Relaxed crystal structures

Ca4NdO(BO3)3 (Cm), relaxed in r2SCAN+rVV10:
{"group": "Cm", "cell": {"a": 8.089, "b": 15.926, "c": 3.587, "beta": 101.37}, "sites": [["Ca", "4b", 0, 0.1135, 0], ["Ca", "4b", 0.1265, 0.3177, 0.3332], ["Nd", "2a", 0.3556, 0, 0.6662], ["B", "2a", 0.7383, 0, 0.3744], ["B", "4b", 0.3129, 0.1946, 0.758], ["O", "2a", 0.1765, 0, 0.0849], ["O", "2a", 0.5648, 0, 0.2743], ["O", "4b", 0.1578, 0.1694, 0.5587], ["O", "4b", 0.3241, 0.4249, 0.4241], ["O", "4b", 0.3267, 0.2691, 0.9533], ["O", "4b", 0.454, 0.1453, 0.7574]]}

Tl2Ca3I8 (C2/m), relaxed in r2SCAN+rVV10:
{"group": "C2/m", "cell": {"a": 16.968, "b": 8.993, "c": 7.859, "beta": 107.63}, "sites": [["Tl", "4i", 0.2583, 0, 0.8356], ["Ca", "2a", 0, 0, 0], ["Ca", "4h", 0, 0.2587, 0.5], ["I", "4i", 0.1082, 0, 0.4036], ["I", "4i", 0.3824, 0, 0.5602], ["I", "8j", 0.1082, 0.2431, 0.9008]]}

Tl2Ca3I8 (R-3m), relaxed in r2SCAN+rVV10:
{"group": "R-3m", "cell": {"a": 8.992, "c": 24.482}, "sites": [["Tl", "6c", 0, 0, 0.1677], ["Ca", "9e", 0.5, 0, 0], ["I", "6c", 0, 0, 0.4067], ["I", "18h", 0.831, 0.169, 0.0718]]}

CaBr2·2H2O (C2/m), relaxed in r2SCAN+rVV10:
{"group": "C2/m", "cell": {"a": 7.87, "b": 9.085, "c": 4.161, "beta": 97.69}, "sites": [["Ca", "2a", 0, 0, 0], ["O", "4g", 0, 0.2535, 0], ["H", "8j", 0.072, 0.3182, 0.1468], ["Br", "4i", 0.2572, 0, 0.5566]]}

CaBr2·2H2O (Pbcn), relaxed in r2SCAN+rVV10:
{"group": "Pbcn", "cell": {"a": 5.979, "b": 7.865, "c": 12.203}, "sites": [["Ca", "4c", 0, 0.2351, 0.25], ["Br", "8d", 0.7254, 0.4692, 0.1263], ["O", "8d", 0.2691, 0.2262, 0.1157], ["H", "8d", 0.2687, 0.1588, 0.0489], ["H", "8d", 0.4108, 0.2877, 0.1164]]}

Ca6SnO8 (Fm-3m), relaxed in r2SCAN+rVV10:
{"group": "Fm-3m", "cell": {"a": 9.488}, "sites": [["Ca", "24d", 0, 0.25, 0.25], ["Sn", "4a", 0, 0, 0], ["O", "8c", 0.25, 0.25, 0.25], ["O", "24e", 0.2214, 0, 0]]}
